Relaxed point defects in Bi8Se3 (R-3m)

Each is one defect in a periodic cell, named by the atoms that it adds and removes. Nearby atoms may have rearranged, and its site needn't be the most stable one. Unless it was free, the lattice is the bulk crystal's, which may come from another functional.

One Bi vacancy (Bi55Se21), relaxed in r2SCAN+rVV10:
76
Lattice="-2.1833 11.3449 0 -8.7333 -7.5632 0 -10.9166 -6.3027 21.5493" pbc="T T T"
Bi -8.669 -5.052 1.835
Bi -2.102 -1.338 1.832
Bi -10.937 -1.201 1.835
Bi -6.521 -1.15 1.834
Bi -4.408 2.471 1.832
Bi -6.653 6.273 1.831
Se -8.733 -2.466 3.27
Se -4.362 -2.521 3.258
Se -11.002 1.18 3.269
Se -6.441 1.222 3.275
Se -2.139 1.235 3.27
Se -4.415 5.017 3.269
Se -8.757 5.169 3.278
Bi -10.904 -3.771 5.643
Bi -6.528 -3.784 5.634
Bi -13.08 0.022 5.638
Bi -4.365 0.011 5.635
Bi -8.71 0.021 5.65
Bi -10.903 3.776 5.653
Bi -6.552 3.794 5.651
Bi -13.091 -5.03 7.319
Bi -8.717 -5.037 7.319
Bi -6.538 -1.253 7.334
Bi -10.901 -1.248 7.319
Bi -13.091 2.533 7.34
Bi -8.72 2.53 7.341
Bi -6.533 6.311 7.335
Bi -10.912 -6.304 9.921
Bi -13.106 -2.521 9.921
Bi -8.733 -2.516 9.921
Bi -15.284 1.264 9.927
Bi -10.921 1.267 9.92
Bi -6.555 1.255 9.916
Bi -8.725 5.041 9.918
Bi -13.097 -7.56 11.602
Bi -15.281 -3.786 11.605
Bi -10.915 -3.779 11.598
Bi -6.55 -3.781 11.602
Bi -13.1 0.002 11.604
Bi -8.734 0 11.602
Bi -10.913 3.784 11.601
Bi -15.297 -8.83 14.203
Bi -13.106 -5.048 14.207
Bi -8.754 -5.046 14.193
Bi -15.299 -1.28 14.207
Bi -10.937 -1.267 14.208
Bi -13.105 2.504 14.192
Bi -8.736 2.52 14.189
Bi -15.292 -6.305 15.886
Bi -10.924 -6.322 15.887
Bi -17.491 -2.529 15.885
Bi -13.114 -2.531 15.899
Bi -8.751 -2.528 15.886
Bi -15.293 1.248 15.877
Bi -10.917 1.258 15.884
Se -13.077 -7.609 18.301
Se -17.442 -7.527 18.301
Se -10.878 -3.86 18.274
Se -19.652 -3.785 18.307
Se -15.364 -3.781 18.277
Se -17.508 0.005 18.3
Se -13.061 0.071 18.28
Bi -15.286 -8.831 19.761
Bi -12.984 -5.061 19.813
Bi -17.456 -5.023 19.787
Bi -15.356 -1.361 19.811
Bi -19.681 -1.26 19.786
Bi -10.967 -1.15 19.811
Bi -13.091 2.499 19.788
Se -17.467 -10.103 21.532
Se -19.673 -6.413 21.53
Se -15.3 -6.292 21.535
Se -10.991 -6.226 21.53
Se -17.362 -2.491 21.531
Se -13.104 -2.524 21.463
Se -15.268 1.271 21.534
